Relaxed structures from a DFT study of these cases:
- As on Ga's site with added H near the interface of Al2O3 on As-terminated In0.5Ga0.5As(001)
- As on Ga's site near the interface of Al2O3 on As-terminated In0.5Ga0.5As(001)

They can include metastable forms and reference structures, such as a clean host or a free molecule. Learned potentials proposed many of the starting structures, and made any amorphous part.

A periodic cell (Al58As56Ga24H5In24O81, charge +1), relaxed in r2SCAN:
248
Lattice="11.849 0 0 0 11.7451 0 -0.5169 -0.4714 31.2563" pbc="T T T"
As 0.932 0.726 0.213
As 7.951 2.071 0.239
As 4.143 4.718 0.204
As 8.115 7.729 0.255
As 10.641 4.828 0.398
H 5.25 5.743 0.401
As 0.664 6.491 0.479
As 3.459 9.346 0.627
As 9.595 9.694 0.632
In 11.799 2.744 1.539
In 5.786 8.708 1.523
Ga 2.662 11.474 1.586
Ga 8.523 0.005 1.726
In 5.723 2.945 1.666
Ga 2.621 5.72 1.887
Ga 9.002 5.931 1.859
In 11.69 8.601 1.859
As 4.111 1.309 3.006
As 10.085 1.383 3.104
As 7.384 4.411 3.114
As 4.179 7.193 3.181
As 7.228 10.176 3.177
As 1.428 4.096 3.271
As 1.395 10.13 3.277
As 10.137 7.287 3.51
Ga 8.69 2.824 4.567
In 11.616 11.627 4.641
In 5.657 11.668 4.628
Ga 2.857 2.727 4.666
In 11.715 5.6 4.73
In 5.709 5.714 4.684
Ga 2.807 8.662 4.651
Ga 8.603 8.749 4.712
As 1.433 1.298 6.125
As 7.322 1.359 6.077
As 1.472 7.15 6.133
As 4.139 10.147 6.139
As 9.977 10.225 6.135
As 4.165 4.208 6.169
As 10.022 4.219 6.156
As 7.284 7.221 6.157
In 11.314 8.341 7.289
Ga 2.855 -0.086 7.595
Ga 8.64 -0.084 7.622
In 5.777 2.783 7.639
In 11.68 2.774 7.593
Ga 2.791 5.682 7.632
Ga 8.639 5.712 7.6
In 5.722 8.692 7.647
H 0.934 9.318 8.327
As 4.187 1.326 9.124
As 10.058 1.331 9.057
As 1.413 4.245 9.078
As 7.325 4.275 9.115
As 9.988 7.138 9.142
As 4.142 7.166 9.075
As 7.325 10.176 9.095
As 1.632 10.287 9.282
Ga 8.736 2.817 10.535
In 5.777 -0.13 10.637
In 11.596 -0.111 10.595
Ga 2.79 2.798 10.551
In 5.706 5.725 10.599
In 11.66 5.683 10.569
Ga 2.873 8.575 10.644
Ga 8.666 8.718 10.582
As 1.395 1.368 12
As 7.389 1.409 12.038
As 1.378 7.163 12.027
As 7.31 7.214 12.026
As 4.131 4.228 12.073
As 10.091 4.201 12.059
As 4.236 10.051 12.053
As 10.071 10.139 12.067
Ga 2.801 -0.166 13.33
Ga 8.673 5.702 13.421
Ga 8.77 -0.019 13.508
Ga 2.684 5.655 13.506
In -0.176 8.645 13.537
In -0.155 2.78 13.624
In 5.809 2.838 13.58
In 5.79 8.625 13.658
As 4.149 1.243 14.797
As 1.432 10.247 14.832
As 4.016 7.101 14.946
As 9.978 7.134 14.886
As 7.436 10.276 14.922
As 7.331 4.418 15.068
As 10.138 1.334 15.162
As 1.396 4.242 15.153
Ga 8.799 8.775 16.339
Ga 2.86 8.851 16.28
In 5.63 -0.2 16.392
Ga 2.793 2.517 16.42
Ga 8.708 2.928 16.485
In 11.533 5.778 16.499
In -0.082 -0.239 16.641
In 5.525 5.712 16.598
As 0.771 7.964 17.509
As 6.593 7.968 17.511
H 8.428 0.324 17.743
As 2.136 0.574 17.788
As 7.324 1.365 17.778
As 4.571 3.507 17.757
As 10.658 9.453 17.947
As 4.671 9.592 17.864
As 9.99 4.504 18.244
H 1.103 7.677 18.959
Al 3.015 3.959 19.439
O 9.619 -0.239 19.733
O 1.412 4.671 19.743
O 6.881 5.901 19.818
Al -0.158 3.752 19.861
Al 6.925 7.853 19.909
O 0.007 1.966 19.956
Al 8.635 5.715 19.97
Al 1.583 1.064 20.081
Al 7.473 1.755 20.209
O 6.949 9.628 20.177
O 4.539 0.361 20.305
O 8.779 7.49 20.394
Al 10.413 1.055 20.495
O 9.146 2.342 20.515
Al 8.346 10.675 20.513
O 2.754 2.502 20.637
O 3.827 5.171 20.553
Al 5.645 10.835 20.635
O 6.099 2.806 20.705
Al 4.504 1.97 20.765
Al 5.48 5.757 20.874
O 7.145 0.174 20.962
Al 2.136 5.85 21.036
O 5.461 7.525 21.081
O 1.155 -0.112 21.28
O 2.641 7.526 21.403
O 11.153 3.874 21.585
O 8.746 4.965 21.597
O 0.391 6.399 21.591
Al 9.859 8.248 21.652
O -0.294 8.902 21.839
O 9.14 9.873 21.873
Al 9.345 3.331 22.011
Al 4.149 8.327 22.007
O 4.745 10.044 22.013
O 10.509 0.745 22.273
O 6.245 5.14 22.402
Al 1.089 7.859 22.387
Al 0.667 10.409 22.367
O 4.416 2.663 22.497
Al 6.183 3.34 22.459
O 1.992 4.77 22.495
O 7.8 2.556 22.632
Al 0.19 5 22.624
Al 2.719 3.209 22.752
Al 7.933 5.908 22.916
O 9.302 7.166 22.981
O 1.946 9.401 23.031
Al 9.748 10.851 23.214
Al 11.418 1.847 23.336
O 1.247 2.422 23.308
Al 4.804 10.98 23.577
O 5.9 0.75 23.738
O 10.106 3.004 23.67
O 4.114 7.721 23.711
O 11.424 10.736 23.814
O 8.484 0.025 24.003
Al 7.484 1.482 24.004
O 3.543 0.517 24.113
O 1.243 7.296 24.087
O 7.104 7.071 24.217
O 6.124 3.155 24.307
O -0.397 5.172 24.313
Al 4.646 1.942 24.428
O 8.32 4.859 24.378
O 6.147 10.011 24.366
O 9.072 9.442 24.525
O 3.232 3.301 24.614
Al 8.824 7.721 24.616
Al 2.594 8.567 24.557
Al 5.409 7.19 24.776
O 3.778 9.969 24.846
Al 9.964 4.3 24.894
O -0.035 1.405 25.02
Al 7.729 10.45 24.956
Al 6.69 4.628 25.104
Al 1.529 2.39 25.209
O 5.13 5.484 25.262
Al 0.832 6.073 25.319
Al -0.123 -0.288 25.396
Al 3.029 -0.298 25.666
O 7.911 1.663 25.799
Al 3.619 4.616 25.802
O 2.493 5.9 25.936
O 1.365 10.738 25.932
O 9.583 6.962 25.952
Al 5.331 9.85 25.986
O 0.989 3.691 26.236
O 2.464 1.301 26.279
O 4.952 1.964 26.255
O 5.342 8.091 26.311
O 2.248 8.434 26.316
O 9.87 3.455 26.441
O 10.323 0.025 26.477
Al 9.544 1.661 26.586
O 7.122 10.259 26.593
O 6.828 4.086 26.75
Al 6.569 2.322 26.755
O 0.313 6.692 26.911
O 4.423 11.109 26.877
Al 10.603 7.539 27.232
O 11.158 9.237 27.259
Al 1.15 9.548 27.334
O 3.529 3.851 27.444
Al 3.514 2.031 27.527
Al 2.167 6.979 27.466
Al 1.112 3.649 27.974
Al 5.224 7.614 28.043
Al 10.634 10.81 27.984
O 3.851 6.523 28.246
Al 9.703 3.702 28.289
Al 6.767 4.835 28.345
Al 7.698 10.016 28.257
O 9.392 1.924 28.361
O 6.911 2.018 28.423
O 6.603 6.571 28.421
O 8.405 8.46 28.377
O 0.474 11.119 28.371
O 1.862 2.126 28.614
Al 4.761 11.213 28.641
O 11.362 4.101 28.68
O 1.701 5.281 28.699
O 1.784 8.435 28.656
O 9.061 11.106 28.723
O 8.476 4.903 28.758
O 10.349 6.754 28.827
O 4.717 9.152 28.783
O 4.462 1.333 28.896
Al 3.63 4.886 28.966
O 6.556 11.172 29.013
Al 8.448 6.849 29.08
Al 8.016 0.802 29.195
O 5.434 4.09 29.219
O 2.986 11.031 29.183
Al 1.562 0.452 29.336
Al -0.067 5.736 29.317
Al 3.07 9.267 29.574
Al 5.68 2.346 29.689
H 9.497 9.422 30.459

A periodic cell (Al58As56Ga24H5In24O81, charge -1), relaxed in r2SCAN:
248
Lattice="11.849 0 0 0 11.7451 0 -0.5169 -0.4714 31.2563" pbc="T T T"
As 0.925 0.721 0.212
As 7.955 2.067 0.236
As 4.13 4.694 0.184
As 8.131 7.738 0.243
As 10.652 4.827 0.395
H 5.243 5.71 0.379
As 0.676 6.501 0.501
As 3.473 9.351 0.631
As 9.625 9.695 0.624
In 11.795 2.737 1.556
In 5.797 8.701 1.554
Ga 2.647 11.463 1.606
Ga 8.552 0 1.737
In 5.724 2.93 1.68
Ga 2.63 5.701 1.896
Ga 9.006 5.933 1.853
In 11.692 8.604 1.906
As 4.108 1.299 3.005
As 10.094 1.376 3.124
As 7.393 4.407 3.109
As 4.194 7.173 3.172
As 7.279 10.162 3.182
As 1.425 4.089 3.273
As 1.406 10.123 3.314
As 10.135 7.267 3.521
Ga 8.694 2.827 4.595
In 5.681 11.652 4.611
Ga 2.849 2.717 4.678
In 5.721 5.706 4.698
Ga 2.825 8.622 4.688
In 11.602 11.607 4.692
In 11.736 5.611 4.766
Ga 8.651 8.745 4.773
As 1.407 1.321 6.142
As 7.314 1.36 6.081
As 4.166 10.154 6.113
As 4.172 4.189 6.165
As 10.026 4.23 6.171
As 1.452 7.154 6.153
As 7.288 7.22 6.17
As 10.007 10.201 6.213
Ga 2.82 -0.102 7.586
Ga 8.659 -0.052 7.635
In 11.638 2.765 7.646
Ga 2.789 5.688 7.607
Ga 8.665 5.745 7.619
In 11.58 8.594 7.578
In 5.763 2.768 7.663
In 5.72 8.705 7.655
H 2.645 8.854 7.891
As 1.698 9.812 8.818
As 4.136 1.325 9.139
As 10.06 1.304 9.134
As 1.409 4.255 9.088
As 7.329 4.28 9.115
As 4.146 7.155 9.066
As 10.003 7.199 9.131
As 7.333 10.18 9.106
In -0.045 11.439 10.359
Ga 8.719 2.811 10.531
In 5.741 -0.146 10.619
Ga 2.756 2.799 10.589
In 5.7 5.719 10.576
In 11.626 5.7 10.554
Ga 2.818 8.541 10.635
Ga 8.686 8.73 10.617
As 1.335 1.339 11.975
As 7.356 1.401 12.036
As 7.283 7.221 12.03
As 4.172 10.055 12.046
As 10.107 10.211 12.029
As 4.116 4.248 12.089
As 10.068 4.207 12.065
As 1.342 7.148 12.065
Ga 2.76 -0.136 13.318
Ga 8.651 5.715 13.415
Ga 8.764 -0.029 13.478
Ga 2.659 5.655 13.529
In -0.224 8.677 13.519
In -0.162 2.772 13.593
In 5.784 2.835 13.568
In 5.746 8.637 13.634
As 4.125 1.247 14.809
As 1.421 10.244 14.842
As 9.957 7.142 14.894
As 7.415 10.274 14.911
As 3.993 7.11 14.974
As 7.312 4.415 15.068
As 10.123 1.338 15.151
As 1.372 4.229 15.172
Ga 8.778 8.784 16.335
Ga 2.835 8.858 16.309
In 5.612 -0.214 16.375
Ga 2.771 2.515 16.431
Ga 8.697 2.922 16.46
In 11.521 5.788 16.493
In -0.101 -0.235 16.627
In 5.52 5.712 16.598
As 0.741 7.975 17.535
As 6.575 7.974 17.527
H 8.415 0.32 17.734
As 2.111 0.58 17.809
As 7.312 1.361 17.762
As 4.557 3.495 17.787
As 4.665 9.604 17.904
As 10.631 9.467 17.955
As 9.975 4.515 18.253
H 1.061 7.68 18.988
Al 2.993 3.968 19.441
O 9.596 -0.227 19.75
O 1.395 4.682 19.753
O 6.875 5.9 19.832
Al -0.18 3.764 19.862
Al 6.915 7.851 19.913
O -0.01 1.977 19.975
Al 8.631 5.715 19.975
Al 1.567 1.074 20.094
Al 7.465 1.753 20.179
O 6.939 9.622 20.197
O 4.507 0.383 20.32
O 8.767 7.491 20.407
Al 10.397 1.064 20.503
O 9.129 2.346 20.528
Al 8.322 10.681 20.521
O 3.812 5.18 20.561
Al 5.606 10.832 20.591
Al 4.503 2.005 20.731
O 2.728 2.524 20.678
O 6.113 2.818 20.704
O 7.113 0.179 20.941
Al 5.47 5.755 20.879
Al 2.122 5.859 21.039
O 5.451 7.522 21.092
O 1.136 -0.098 21.298
O 2.628 7.537 21.404
O 11.14 3.88 21.593
O 8.738 4.969 21.609
O 0.379 6.407 21.599
Al 9.844 8.258 21.656
O -0.307 8.91 21.844
O 9.127 9.883 21.882
Al 9.333 3.335 22.021
Al 4.14 8.333 22.003
O 4.726 10.05 22.001
O 10.495 0.751 22.284
O 6.236 5.142 22.41
Al 1.078 7.869 22.387
Al 0.651 10.417 22.376
O 4.42 2.676 22.486
Al 6.182 3.34 22.458
O 1.982 4.779 22.498
Al 0.182 5.004 22.627
O 7.798 2.564 22.655
Al 2.709 3.203 22.706
Al 7.923 5.914 22.92
O 9.293 7.174 22.987
O 1.933 9.411 23.034
Al 9.737 10.867 23.217
Al 11.412 1.857 23.337
O 1.239 2.434 23.297
Al 4.795 10.989 23.564
O 5.89 0.755 23.746
O 10.102 3.011 23.68
O 4.103 7.728 23.709
O 11.409 10.738 23.823
O 8.469 0.032 24.01
Al 7.47 1.49 24.018
O 3.531 0.525 24.104
O 1.236 7.307 24.084
O 7.093 7.078 24.219
O 6.114 3.158 24.31
O 11.441 5.183 24.313
Al 4.633 1.953 24.425
O 8.311 4.867 24.385
O 6.135 10.014 24.356
O 9.061 9.447 24.53
O 3.223 3.304 24.602
Al 8.815 7.726 24.622
Al 2.585 8.576 24.558
Al 5.396 7.191 24.773
O 3.77 9.978 24.838
Al 9.957 4.308 24.904
O -0.025 1.407 25.012
Al 7.714 10.453 24.953
Al 6.679 4.629 25.106
Al 1.533 2.401 25.197
O 5.119 5.486 25.259
Al 0.824 6.085 25.313
Al -0.128 -0.279 25.401
Al 3.023 -0.289 25.661
O 7.895 1.668 25.81
Al 3.604 4.618 25.796
O 2.484 5.907 25.928
O 1.361 10.742 25.926
O 9.576 6.964 25.953
Al 5.32 9.854 25.979
O 0.983 3.697 26.224
O 2.46 1.309 26.273
O 4.939 1.976 26.254
O 5.329 8.096 26.304
O 2.246 8.441 26.317
O 9.86 3.46 26.449
O 10.318 0.041 26.478
Al 9.526 1.669 26.602
O 7.109 10.256 26.587
Al 6.552 2.328 26.769
O 6.821 4.091 26.751
O 0.304 6.714 26.889
O 4.418 11.118 26.868
Al 10.593 7.546 27.238
O 11.151 9.247 27.255
Al 1.146 9.556 27.336
O 3.509 3.858 27.441
Al 3.5 2.037 27.532
Al 2.147 6.979 27.472
Al 1.109 3.663 27.965
Al 5.209 7.62 28.038
Al 10.627 10.818 27.986
O 3.839 6.526 28.238
Al 9.697 3.706 28.309
Al 6.761 4.851 28.343
Al 7.694 10.013 28.252
O 9.381 1.931 28.371
O 6.898 2.017 28.432
O 6.595 6.586 28.41
O 8.419 8.461 28.351
O 0.469 11.13 28.359
O 1.852 2.133 28.606
Al 4.751 11.217 28.637
O 11.36 4.101 28.676
O 1.683 5.301 28.686
O 1.774 8.444 28.655
O 9.049 11.112 28.712
O 8.469 4.915 28.752
O 10.353 6.754 28.829
O 4.703 9.158 28.769
O 4.456 1.337 28.893
Al 3.623 4.892 28.969
O 6.546 11.164 29.004
Al 8.45 6.861 29.095
Al 8 0.802 29.212
O 5.428 4.099 29.203
O 2.974 11.036 29.169
Al 1.551 0.459 29.344
Al -0.084 5.725 29.362
Al 3.06 9.274 29.583
Al 5.666 2.358 29.71
H 9.569 9.409 30.458

A periodic cell (Al58As56Ga24H5In24O81, net moment 1 μB), relaxed in r2SCAN:
248
Lattice="11.849 0 0 0 11.7451 0 -0.5169 -0.4714 31.2563" pbc="T T T"
As 0.928 0.734 0.219
As 7.94 2.077 0.232
As 4.124 4.697 0.175
As 8.123 7.739 0.243
As 10.636 4.838 0.384
H 5.225 5.728 0.374
As 0.661 6.505 0.472
As 3.484 9.389 0.647
As 9.603 9.704 0.621
In 5.819 8.741 1.536
In 11.788 2.76 1.56
Ga 2.64 11.494 1.642
Ga 8.531 0.01 1.736
In 5.713 2.945 1.667
Ga 2.606 5.697 1.866
Ga 9.003 5.938 1.859
In 11.687 8.617 1.869
As 4.087 1.34 3.009
As 10.075 1.401 3.107
As 7.372 4.429 3.1
As 4.166 7.192 3.119
As 7.264 10.185 3.204
As 1.406 4.122 3.281
As 1.359 10.15 3.3
As 10.135 7.293 3.505
In 5.656 -0.05 4.614
Ga 8.679 2.845 4.585
Ga 2.781 8.624 4.627
In 11.638 -0.025 4.712
Ga 2.772 2.702 4.711
In 5.717 5.751 4.687
In 11.715 5.648 4.774
Ga 8.659 8.763 4.778
As 4.133 10.122 6.026
As 7.322 1.363 6.081
As 4.154 4.223 6.126
As 1.538 1.211 6.208
As 10.029 4.227 6.159
As 1.461 7.182 6.16
As 7.288 7.238 6.17
As 10.058 10.216 6.175
In -0.113 2.736 7.541
Ga 8.69 -0.086 7.616
In 5.767 2.81 7.625
Ga 2.802 5.695 7.614
Ga 8.677 5.752 7.62
In 11.656 8.663 7.585
In 5.687 8.741 7.671
Ga 3.277 11.095 8.145
H 4.346 10.2 8.984
As 10.075 1.368 9.051
As 1.387 4.276 9.061
As 7.331 4.298 9.104
As 4.12 7.17 9.075
As 10.045 7.216 9.08
As 7.356 10.195 9.092
As 4.171 1.417 9.154
As 1.333 10.059 9.179
Ga 8.726 2.823 10.532
In 11.616 5.711 10.547
In 5.752 -0.115 10.614
In 11.633 -0.1 10.567
Ga 2.762 2.859 10.563
In 5.699 5.745 10.588
Ga 2.735 8.581 10.593
Ga 8.706 8.725 10.563
As 1.391 1.392 12
As 7.389 1.403 12.037
As 7.307 7.241 12.008
As 4.172 10.052 12
As 10.072 4.218 12.055
As 4.126 4.261 12.089
As 1.353 7.129 12.053
As 10.081 10.173 12.063
Ga 2.794 -0.16 13.317
Ga 8.653 5.723 13.413
Ga 8.77 -0.012 13.506
Ga 2.669 5.661 13.531
In -0.187 8.655 13.525
In -0.166 2.795 13.609
In 5.806 2.84 13.561
In 5.747 8.652 13.605
As 4.139 1.252 14.793
As 1.425 10.254 14.833
As 9.963 7.148 14.886
As 7.416 10.275 14.901
As 4.007 7.123 14.953
As 7.317 4.427 15.063
As 10.136 1.346 15.162
As 1.383 4.238 15.169
Ga 8.781 8.787 16.331
Ga 2.849 8.866 16.292
In 5.624 -0.199 16.372
Ga 2.783 2.514 16.424
Ga 8.7 2.937 16.469
In 11.522 5.791 16.493
In -0.088 -0.231 16.636
In 5.519 5.723 16.59
As 0.754 7.976 17.516
As 6.581 7.979 17.517
H 8.422 0.33 17.731
As 2.129 0.577 17.799
As 7.317 1.371 17.762
As 4.561 3.51 17.768
As 10.641 9.466 17.946
As 4.671 9.612 17.88
As 9.98 4.514 18.245
H 1.076 7.68 18.968
Al 3.001 3.967 19.436
O 9.602 -0.232 19.737
O 1.399 4.678 19.744
O 6.875 5.902 19.821
Al -0.172 3.758 19.856
Al 6.917 7.853 19.907
O -0.004 1.971 19.961
Al 8.63 5.716 19.967
Al 1.573 1.07 20.086
Al 7.466 1.756 20.186
O 6.939 9.625 20.187
O 4.515 0.375 20.311
O 8.77 7.491 20.396
Al 10.401 1.06 20.493
O 9.134 2.345 20.516
Al 8.328 10.68 20.513
O 3.815 5.177 20.555
Al 5.618 10.834 20.604
Al 4.502 1.991 20.743
O 2.736 2.518 20.661
O 6.104 2.815 20.699
O 7.122 0.179 20.942
Al 5.471 5.757 20.872
Al 2.124 5.856 21.034
O 5.451 7.524 21.083
O 1.143 -0.104 21.288
O 2.629 7.533 21.401
O 11.143 3.878 21.583
O 8.739 4.968 21.598
O 0.381 6.404 21.593
Al 9.848 8.255 21.649
O -0.304 8.907 21.839
O 9.13 9.88 21.873
Al 9.336 3.334 22.01
Al 4.14 8.33 22.001
O 4.729 10.048 22.001
O 10.499 0.747 22.273
O 6.238 5.142 22.402
Al 1.079 7.864 22.386
Al 0.655 10.414 22.369
O 4.418 2.67 22.487
Al 6.181 3.341 22.454
O 1.983 4.775 22.492
O 7.796 2.561 22.639
Al 0.182 5.001 22.621
Al 2.709 3.204 22.715
Al 7.925 5.912 22.912
O 9.293 7.172 22.979
O 1.934 9.406 23.032
Al 9.739 10.86 23.211
Al 11.412 1.852 23.33
O 1.239 2.429 23.294
Al 4.794 10.985 23.564
O 5.891 0.752 23.737
O 10.101 3.007 23.669
O 4.104 7.725 23.707
O 11.412 10.738 23.816
O 8.472 0.029 24.001
Al 7.473 1.487 24.005
O 3.533 0.521 24.102
O 1.234 7.302 24.085
O 7.095 7.075 24.214
O 6.117 3.156 24.304
O 11.442 5.177 24.308
Al 4.635 1.948 24.419
O 8.313 4.864 24.376
O 6.135 10.011 24.355
O 9.061 9.446 24.523
O 3.223 3.302 24.6
Al 8.815 7.725 24.613
Al 2.585 8.571 24.556
Al 5.399 7.192 24.77
O 3.769 9.974 24.839
Al 9.957 4.302 24.893
Al 7.716 10.453 24.948
O -0.031 1.407 25.009
Al 6.681 4.63 25.098
Al 1.53 2.398 25.194
O 5.121 5.486 25.254
Al 0.824 6.075 25.313
Al -0.128 -0.282 25.395
Al 3.021 -0.293 25.658
O 7.901 1.666 25.799
Al 3.608 4.617 25.79
O 2.487 5.905 25.927
O 9.576 6.966 25.946
O 1.359 10.741 25.93
Al 5.32 9.854 25.977
O 4.941 1.968 26.247
O 0.984 3.697 26.221
O 2.457 1.307 26.269
O 5.332 8.095 26.303
O 2.244 8.439 26.317
O 9.862 3.458 26.44
O 10.32 0.036 26.476
Al 9.531 1.666 26.591
O 7.109 10.263 26.584
O 6.821 4.09 26.743
Al 6.556 2.326 26.753
O 0.305 6.702 26.898
O 4.413 11.111 26.871
Al 10.595 7.545 27.227
O 11.152 9.244 27.255
Al 1.146 9.553 27.337
O 3.515 3.853 27.433
Al 3.503 2.033 27.521
Al 2.156 6.978 27.465
Al 1.108 3.656 27.962
Al 5.215 7.617 28.035
Al 10.628 10.816 27.983
O 3.844 6.524 28.237
Al 7.691 10.019 28.248
Al 9.697 3.706 28.294
Al 6.762 4.843 28.336
O 9.383 1.931 28.363
O 6.899 2.016 28.418
O 6.597 6.579 28.41
O 8.405 8.464 28.357
O 0.469 11.123 28.369
O 1.852 2.128 28.603
Al 4.752 11.215 28.637
O 11.359 4.104 28.669
O 8.469 4.911 28.748
O 1.691 5.292 28.682
O 1.778 8.437 28.657
O 9.051 11.113 28.712
O 10.344 6.757 28.818
O 4.707 9.152 28.776
O 4.453 1.335 28.888
Al 3.624 4.886 28.958
O 6.546 11.168 29.006
Al 8.445 6.858 29.078
Al 8.003 0.806 29.2
O 5.428 4.095 29.202
O 2.978 11.03 29.182
Al 1.555 0.456 29.342
Al -0.077 5.736 29.323
Al 3.065 9.266 29.579
Al 5.668 2.352 29.691
H 9.512 9.429 30.448

A periodic cell (Al58As56Ga24H5In24O81, charge -1), relaxed in r2SCAN:
248
Lattice="11.849 0 0 0 11.7451 0 -0.5169 -0.4714 31.2563" pbc="T T T"
As 3.939 4.685 0.04
As 0.997 0.615 0.266
As 8.191 7.628 0.294
As 8.775 1.69 0.408
As 10.642 4.729 0.406
H 5.228 5.398 0.389
As 0.627 6.421 0.479
As 3.579 9.369 0.609
As 9.731 9.534 0.669
In 6.333 2.562 1.174
In 11.68 2.574 1.53
In 5.894 8.656 1.508
Ga 2.834 11.502 1.61
Ga 2.626 5.664 1.796
Ga 9.062 5.811 1.911
In -0.03 8.528 1.888
Ga 8.85 11.556 1.868
As 4.39 1.346 2.856
As 7.456 4.206 3.021
As 4.251 7.108 3.112
As 1.452 4.019 3.191
As 7.358 10.075 3.221
As 1.538 10.075 3.283
As 10.261 1.242 3.363
As 10.231 7.207 3.519
Ga 3.019 2.709 4.484
Ga 8.78 2.758 4.601
In 5.809 5.587 4.552
Ga 2.926 8.564 4.63
In 5.741 11.623 4.556
In -0.027 5.534 4.726
Ga 8.713 8.649 4.751
In -0.05 11.487 4.789
As 1.615 1.318 6.062
As 7.39 1.274 6.085
As 4.26 4.144 6.115
As 1.556 7.095 6.139
As 7.339 7.106 6.124
As 4.238 10.098 6.113
As 10.104 4.188 6.173
As 10.104 10.076 6.21
Ga 2.939 -0.101 7.514
In -0.076 2.704 7.529
In 11.685 8.483 7.54
In 5.834 2.704 7.607
Ga 2.86 5.592 7.562
Ga 8.746 5.695 7.588
In 5.82 8.639 7.594
Ga 8.745 11.585 7.581
As 1.268 10.326 8.811
As 10.109 1.312 9.036
As 4.23 7.083 9.041
As 4.241 1.254 9.132
As 1.49 4.171 9.059
As 7.389 4.228 9.082
As 10.103 7.122 9.123
As 7.422 10.095 9.08
H 2.19 9.529 9.753
Ga 2.85 2.736 10.539
Ga 8.769 2.77 10.502
In -0.163 5.58 10.512
In 11.644 -0.114 10.564
In 5.788 5.641 10.582
Ga 8.758 8.643 10.565
In 5.853 11.531 10.579
Ga 3.119 8.208 10.866
As 1.442 1.322 12.004
As 7.431 1.341 12.02
As 7.361 7.167 12.02
As 4.274 10.003 12.042
As 10.124 4.136 12.058
As 4.179 4.175 12.077
As 1.379 7.015 12.077
As 10.133 10.109 12.051
Ga 2.818 11.524 13.33
Ga 8.71 5.649 13.408
Ga 8.818 -0.067 13.491
In -0.145 8.607 13.522
In -0.132 2.719 13.619
In 5.853 2.772 13.558
Ga 2.726 5.548 13.551
In 5.838 8.567 13.651
As 4.175 1.197 14.791
As 1.45 10.197 14.831
As 4.038 7.062 14.943
As 10.004 7.097 14.875
As 7.468 10.243 14.915
As 7.35 4.377 15.056
As 10.144 1.302 15.178
As 1.4 4.17 15.185
Ga 8.819 8.735 16.332
Ga 2.88 8.813 16.273
In 5.657 -0.239 16.381
Ga 2.81 2.451 16.432
Ga 8.71 2.907 16.495
In 11.542 5.749 16.505
In 5.552 5.682 16.586
In -0.078 11.468 16.629
As 0.78 7.938 17.512
As 6.604 7.951 17.51
H 8.415 0.324 17.782
As 2.125 0.517 17.796
As 7.307 1.359 17.791
As 4.556 3.51 17.762
As 10.665 9.422 17.946
As 4.671 9.567 17.85
As 9.949 4.536 18.258
H 1.111 7.655 18.963
Al 2.98 3.994 19.418
O 9.608 -0.212 19.739
O 1.376 4.709 19.726
O 6.85 5.94 19.832
O -0.035 2.005 19.929
Al -0.194 3.791 19.861
Al 6.894 7.893 19.913
Al 8.602 5.757 19.995
Al 1.537 1.094 20.059
Al 7.427 1.79 20.224
O 6.921 9.673 20.173
O 4.535 0.399 20.308
O 8.743 7.537 20.404
Al 10.378 1.099 20.501
O 9.097 2.379 20.526
O 2.717 2.515 20.534
O 3.786 5.222 20.524
Al 8.324 10.716 20.515
O 6.059 2.837 20.711
Al 5.633 10.881 20.67
Al 4.45 2.014 20.755
Al 5.436 5.803 20.872
O 7.13 0.21 20.986
Al 2.096 5.901 21.009
O 5.419 7.574 21.072
O 1.087 -0.059 21.278
O 2.603 7.58 21.377
O 11.114 3.909 21.582
O 8.705 5.012 21.625
O 0.349 6.449 21.552
Al 9.81 8.299 21.672
O -0.345 8.951 21.822
O 9.093 9.927 21.893
Al 9.286 3.367 22.028
Al 4.108 8.376 22.006
O 4.711 10.092 22.025
O 10.464 0.81 22.278
O 6.187 5.182 22.395
Al 1.048 7.917 22.351
Al 0.593 10.465 22.372
O 4.342 2.745 22.466
Al 6.122 3.383 22.464
O 1.952 4.847 22.483
Al 0.139 5.061 22.605
O 7.744 2.606 22.659
Al 2.692 3.316 22.837
Al 7.867 5.953 22.945
O 9.247 7.223 22.995
O 1.894 9.461 23.006
Al 11.376 1.92 23.326
O 1.202 2.522 23.305
Al 9.663 10.911 23.252
Al 4.743 11.044 23.592
O 5.829 0.819 23.747
O 10.055 3.063 23.675
O 4.06 7.763 23.702
O 11.349 10.773 23.819
O 8.425 0.128 24.047
O 1.19 7.353 24.039
O 3.486 0.589 24.123
Al 7.392 1.573 24.072
O 7.036 7.154 24.174
O 6.063 3.195 24.305
O 11.374 5.247 24.278
O 8.244 4.909 24.411
O 6.09 10.101 24.382
Al 4.596 1.997 24.498
Al 2.531 8.623 24.547
O 8.986 9.531 24.524
O 3.2 3.378 24.634
Al 8.734 7.807 24.612
Al 5.354 7.223 24.77
O 3.711 10.027 24.833
Al 9.91 4.35 24.905
O -0.062 1.441 24.981
Al 7.659 10.548 25.001
Al 1.45 2.452 25.212
Al 6.64 4.613 25.175
O 5.102 5.52 25.295
Al 0.767 6.14 25.275
Al -0.193 -0.231 25.4
Al 2.962 -0.235 25.67
Al 3.557 4.697 25.838
O 7.758 1.68 25.905
O 2.427 5.978 25.881
O 1.302 10.811 25.927
O 9.462 7.055 25.961
Al 5.265 9.904 25.997
O 0.887 3.775 26.189
O 2.401 1.377 26.261
O 4.887 2.076 26.313
O 5.287 8.143 26.279
O 2.167 8.51 26.297
O 9.785 3.494 26.438
O 10.251 0.112 26.464
Al 9.419 1.712 26.631
O 7.04 10.302 26.62
O 6.791 4.09 26.814
O 0.223 6.799 26.813
O 4.367 11.192 26.85
Al 6.473 2.338 26.981
Al 10.532 7.613 27.21
O 11.079 9.317 27.229
Al 1.076 9.629 27.338
Al 2.062 7.05 27.446
Al 3.379 2.122 27.549
O 3.338 3.938 27.461
Al 1.054 3.759 27.936
Al 5.162 7.677 28.015
Al 10.546 10.877 27.976
O 3.763 6.621 28.165
Al 9.629 3.762 28.321
Al 7.607 10.089 28.296
O 9.27 2.004 28.374
Al 6.696 4.909 28.381
O 6.542 6.647 28.405
O 8.319 8.537 28.428
O 0.385 11.195 28.353
O 1.726 2.188 28.585
O 1.569 5.45 28.613
O 1.706 8.511 28.644
Al 4.677 11.31 28.63
O 6.78 2.135 28.694
O 11.295 4.175 28.651
O 4.66 9.226 28.719
O 8.975 11.174 28.68
O 8.414 4.982 28.768
O 10.299 6.829 28.804
O 4.333 1.408 28.864
Al 3.52 5.043 28.993
O 6.462 11.261 29.032
O 5.278 4.241 29.138
Al 8.394 6.914 29.1
O 2.903 11.076 29.136
Al 1.481 0.505 29.349
Al 7.947 0.855 29.324
Al -0.149 5.799 29.343
Al 3.024 9.318 29.553
Al 5.349 2.541 29.828
H 9.561 9.383 30.497
